Relaxed structures: I4/mmm Ba3In2O6(001) on Fd-3m Si(100)

4 cells of Ba3In2O6(001) on 5 of Si(100), with [100] along [01-3]; the film is strained by +2.4% and +2.4% in the plane and −1.7% along its normal. The learned potential PET-MAD placed the film on the substrate, for up to three pairs of terminations. DFT then relaxed up to 6 Å on each side of the interface, with the rest of the substrate held and the rest of the film rigid, and the same atoms of each slab alone.

The interface (36 Ba, 10 H, 24 In, 72 O and 85 Si atoms), relaxed in r2SCAN+rVV10:
227
Lattice="3.8403 7.6806 0 -7.6806 3.8403 0 0 0 69.12" pbc="T T F"
H -1.918 1.659 7.377
H -5.758 5.5 7.377
H -1.918 5.5 7.377
H 1.923 5.5 7.377
H -1.918 9.34 7.377
H -5.766 3.691 8.527
H -1.926 3.691 8.527
H -5.766 7.531 8.527
H -1.926 7.531 8.527
H 1.915 7.531 8.527
Si -1.92 2.223 8.751
Si -5.761 6.063 8.751
Si -1.92 6.063 8.751
Si 1.92 6.063 8.751
Si -1.92 9.904 8.751
Si -0.001 1.895 10.042
Si -3.842 5.736 10.042
Si -0.001 5.736 10.042
Si -3.842 9.576 10.042
Si -0.001 9.576 10.042
Si -3.84 3.818 11.398
Si 0 3.818 11.398
Si -3.84 7.658 11.398
Si 0 7.658 11.398
Si -3.84 11.498 11.398
Si -5.761 3.842 12.754
Si -1.921 3.842 12.754
Si 1.92 3.842 12.754
Si -1.921 7.683 12.754
Si 1.92 7.683 12.754
Si -1.92 1.92 14.109
Si -5.76 5.76 14.109
Si -1.92 5.76 14.109
Si 1.92 5.76 14.109
Si -1.92 9.601 14.109
Si -3.84 1.92 15.467
Si 0 1.92 15.467
Si -3.84 5.76 15.467
Si 0 5.76 15.467
Si -3.84 9.601 15.467
Si 0 0 16.825
Si -3.84 3.84 16.825
Si 0 3.84 16.825
Si -3.84 7.681 16.825
Si 0 7.681 16.825
Si -5.76 3.84 18.182
Si -1.92 3.84 18.182
Si 1.92 3.84 18.182
Si -1.92 7.681 18.182
Si 1.92 7.681 18.182
Si -1.92 1.92 19.54
Si -5.76 5.76 19.54
Si -1.92 5.76 19.54
Si 1.92 5.76 19.54
Si -1.92 9.601 19.54
Si -3.84 1.92 20.898
Si 0 1.92 20.898
Si -3.84 5.76 20.898
Si 0 5.76 20.898
Si -3.84 9.601 20.898
Si 0 0 22.256
Si -3.84 3.84 22.256
Si 0 3.84 22.256
Si -3.84 7.681 22.256
Si 0 7.681 22.256
Si -5.76 3.84 23.613
Si -1.92 3.84 23.613
Si 1.92 3.84 23.613
Si -1.92 7.681 23.613
Si 1.92 7.681 23.613
Si -1.92 1.92 24.971
Si -5.76 5.76 24.971
Si -1.92 5.76 24.971
Si 1.92 5.76 24.971
Si -1.92 9.601 24.971
Si -3.821 5.748 26.283
Si -0.013 5.666 26.323
Si -0.014 9.581 26.341
Si -3.826 9.67 26.338
Si -0.019 1.938 26.369
Si -0.025 7.585 27.622
Si -3.799 7.696 27.571
Si -3.859 3.864 27.668
Si -0.018 0.049 27.819
Si -0.093 3.807 27.814
Si 1.971 3.97 28.945
Si -1.922 7.659 28.977
Si -5.703 4.07 29.101
Si 1.773 7.699 29.101
Si -2.073 3.747 29.215
Si -4.703 9.696 29.852
Si -1.54 9.677 30.095
Si -3.039 1.772 30.409
Si -2.486 5.769 30.363
Si -4.965 6.114 30.368
O -1.902 5.713 31.9
O -5.419 6.442 31.94
O -2.873 1.457 32.036
Ba -0.372 2.012 32.586
Ba 1.484 6.325 32.695
Ba -2.698 8.289 32.749
O -3.51 11.028 32.734
Ba -4.678 3.998 32.757
O 0.327 4.24 34.03
In -1.599 5.219 34.039
In -5.423 7.055 34.244
O -0.588 7.1 34.318
In 0.41 9.054 34.301
O -2.509 3.33 34.425
O -3.478 6.147 34.507
O -4.578 8.911 34.555
O -1.454 9.888 34.611
O -6.341 5.293 34.73
O 2.165 8.103 34.716
In -3.512 10.945 34.826
Ba -0.634 2.302 36.447
Ba -2.543 8.048 36.445
Ba -4.451 4.236 36.458
Ba 1.3 6.145 36.454
O -2.548 3.255 38.148
O 0.332 4.217 38.147
O -6.389 5.176 38.148
O -3.508 6.137 38.147
O -0.628 7.096 38.148
O 2.252 8.057 38.147
O -4.468 9.016 38.148
O -1.588 9.977 38.147
In -1.588 5.176 38.514
In -5.429 7.096 38.514
In 0.332 9.016 38.514
In -3.509 10.936 38.514
Ba -0.63 2.298 40.229
Ba -4.47 4.218 40.229
Ba 1.29 6.138 40.229
Ba -2.55 8.058 40.229
O -1.589 5.175 40.581
O -5.429 7.095 40.581
O 0.331 9.015 40.581
O -3.509 10.935 40.581
O -0.629 2.293 42.746
O -4.469 4.213 42.746
O 1.291 6.133 42.746
O -2.549 8.054 42.746
Ba -1.59 5.178 43.097
Ba -5.43 7.098 43.097
Ba 0.33 9.018 43.097
Ba -3.51 10.938 43.097
In -0.629 2.296 44.812
In -4.47 4.216 44.812
In 1.291 6.136 44.812
In -2.55 8.056 44.812
O -2.549 3.256 45.179
O 0.331 4.215 45.179
O -6.389 5.176 45.179
O -3.509 6.135 45.179
O -0.629 7.096 45.179
O 2.252 8.055 45.179
O -4.469 9.016 45.179
O -1.589 9.975 45.179
Ba -1.59 5.176 46.96
Ba -5.43 7.096 46.96
Ba 0.33 9.017 46.96
Ba -3.51 10.937 46.96
O -2.548 3.257 48.742
O 0.332 4.215 48.743
O -6.388 5.177 48.742
O -3.508 6.136 48.743
O -0.628 7.097 48.742
O 2.252 8.056 48.743
O -4.468 9.017 48.742
O -1.588 9.976 48.743
In -0.628 2.296 49.109
In -4.469 4.216 49.109
In 1.292 6.136 49.109
In -2.549 8.056 49.109
Ba -1.59 5.178 50.824
Ba -5.43 7.098 50.824
Ba 0.33 9.018 50.824
Ba -3.51 10.938 50.824
O -0.629 2.295 51.176
O -4.469 4.215 51.176
O 1.291 6.135 51.176
O -2.549 8.055 51.176
O -1.589 5.173 53.341
O -5.429 7.094 53.341
O 0.331 9.014 53.341
O -3.509 10.934 53.341
Ba -0.63 2.297 53.692
Ba -4.47 4.217 53.692
Ba 1.29 6.138 53.692
Ba -2.55 8.058 53.692
In -1.589 5.176 55.407
In -5.43 7.096 55.407
In 0.331 9.016 55.407
In -3.51 10.936 55.407
O -2.549 3.255 55.774
O 0.331 4.216 55.774
O -6.389 5.175 55.774
O -3.509 6.136 55.774
O -0.629 7.095 55.774
O 2.251 8.056 55.774
O -4.469 9.015 55.774
O -1.589 9.976 55.774
Ba -0.631 2.296 57.56
Ba -4.471 4.216 57.56
Ba 1.289 6.136 57.56
Ba -2.551 8.056 57.56
O -2.548 3.258 59.348
O 0.331 4.216 59.349
O -6.388 5.178 59.348
O -3.51 6.137 59.349
O -0.628 7.098 59.348
O 2.251 8.057 59.349
O -4.468 9.018 59.348
O -1.59 9.977 59.349
In -1.587 5.18 59.722
In -5.428 7.1 59.722
In 0.333 9.02 59.722
In -3.508 10.94 59.722
Ba -0.628 2.299 61.421
Ba -4.468 4.219 61.421
Ba 1.292 6.139 61.421
Ba -2.548 8.059 61.421
O -1.59 5.182 61.767
O -5.431 7.102 61.767
O 0.33 9.022 61.767
O -3.51 10.942 61.767

The strained slab of I4/mmm Ba3In2O6(001) alone (36 Ba, 24 In and 72 O atoms), relaxed in r2SCAN+rVV10:
132
Lattice="3.8403 7.6806 0 -7.6806 3.8403 0 0 0 43.2" pbc="T T F"
O -1.311 5.013 6.821
O -5.772 7.247 6.822
O -0.013 9.171 6.821
O -3.23 10.779 6.821
Ba -0.578 2.454 7.14
Ba -4.582 4.05 7.141
Ba 1.176 5.966 7.141
Ba -2.498 8.221 7.14
In -1.633 5.177 8.838
In -5.449 7.086 8.838
In 0.311 9.007 8.837
In -3.553 10.939 8.838
O -3.541 6.131 9.118
O 2.219 8.052 9.117
O -2.581 3.251 9.201
O -6.421 5.172 9.2
O -0.66 7.091 9.197
O -4.5 9.012 9.199
O 0.3 4.211 9.31
O -1.621 9.971 9.31
Ba -0.659 2.295 11.001
Ba -4.503 4.206 11
Ba 1.257 6.126 10.999
Ba -2.579 8.055 11
O -2.581 3.249 12.78
O 0.299 4.21 12.779
O -6.422 5.169 12.78
O -3.541 6.13 12.779
O -0.661 7.089 12.78
O 2.219 8.05 12.779
O -4.502 9.009 12.78
O -1.621 9.97 12.779
In -1.621 5.169 13.146
In -5.462 7.089 13.146
In 0.299 9.009 13.146
In -3.542 10.93 13.146
Ba -0.663 2.291 14.861
Ba -4.503 4.211 14.861
Ba 1.257 6.131 14.861
Ba -2.583 8.052 14.861
O -1.622 5.168 15.213
O -5.462 7.088 15.213
O 0.298 9.008 15.213
O -3.542 10.928 15.213
O -0.662 2.286 17.378
O -4.502 4.207 17.378
O 1.258 6.127 17.378
O -2.582 8.047 17.378
Ba -1.623 5.171 17.729
Ba -5.463 7.091 17.729
Ba 0.297 9.011 17.729
Ba -3.543 10.931 17.729
In -0.662 2.289 19.444
In -4.503 4.209 19.444
In 1.258 6.129 19.444
In -2.583 8.049 19.444
O -2.582 3.249 19.81
O 0.298 4.208 19.81
O -6.422 5.169 19.81
O -3.542 6.128 19.81
O -0.662 7.089 19.81
O 2.219 8.048 19.81
O -4.502 9.009 19.81
O -1.622 9.968 19.81
Ba -1.623 5.169 21.592
Ba -5.463 7.09 21.592
Ba 0.297 9.01 21.592
Ba -3.543 10.93 21.592
O -2.581 3.25 23.374
O 0.299 4.209 23.375
O -6.421 5.17 23.374
O -3.541 6.129 23.375
O -0.661 7.09 23.374
O 2.219 8.049 23.375
O -4.501 9.01 23.374
O -1.621 9.969 23.375
In -0.661 2.289 23.741
In -4.502 4.209 23.741
In 1.259 6.129 23.741
In -2.582 8.049 23.741
Ba -1.623 5.171 25.456
Ba -5.463 7.091 25.456
Ba 0.297 9.012 25.456
Ba -3.543 10.932 25.456
O -0.662 2.288 25.808
O -4.502 4.208 25.808
O 1.258 6.128 25.808
O -2.582 8.048 25.808
O -1.622 5.167 27.973
O -5.463 7.087 27.973
O 0.298 9.007 27.973
O -3.542 10.927 27.973
Ba -0.663 2.29 28.324
Ba -4.503 4.211 28.324
Ba 1.257 6.131 28.324
Ba -2.583 8.051 28.324
In -1.622 5.169 30.039
In -5.463 7.089 30.039
In 0.298 9.009 30.039
In -3.543 10.929 30.039
O -2.582 3.248 30.405
O 0.298 4.209 30.405
O -6.422 5.168 30.405
O -3.542 6.129 30.405
O -0.662 7.088 30.405
O 2.218 8.049 30.405
O -4.502 9.008 30.405
O -1.622 9.969 30.405
Ba -0.664 2.289 32.192
Ba -4.504 4.209 32.192
Ba 1.256 6.129 32.192
Ba -2.584 8.05 32.192
O -2.581 3.251 33.98
O 0.298 4.21 33.98
O -6.421 5.171 33.98
O -3.543 6.13 33.98
O -0.661 7.091 33.98
O 2.218 8.05 33.98
O -4.501 9.012 33.98
O -1.623 9.97 33.98
In -1.621 5.173 34.353
In -5.461 7.093 34.353
In 0.3 9.013 34.353
In -3.541 10.933 34.353
Ba -0.661 2.292 36.053
Ba -4.501 4.212 36.053
Ba 1.259 6.133 36.053
Ba -2.581 8.053 36.053
O -1.623 5.175 36.398
O -5.464 7.095 36.398
O 0.297 9.015 36.398
O -3.543 10.935 36.398
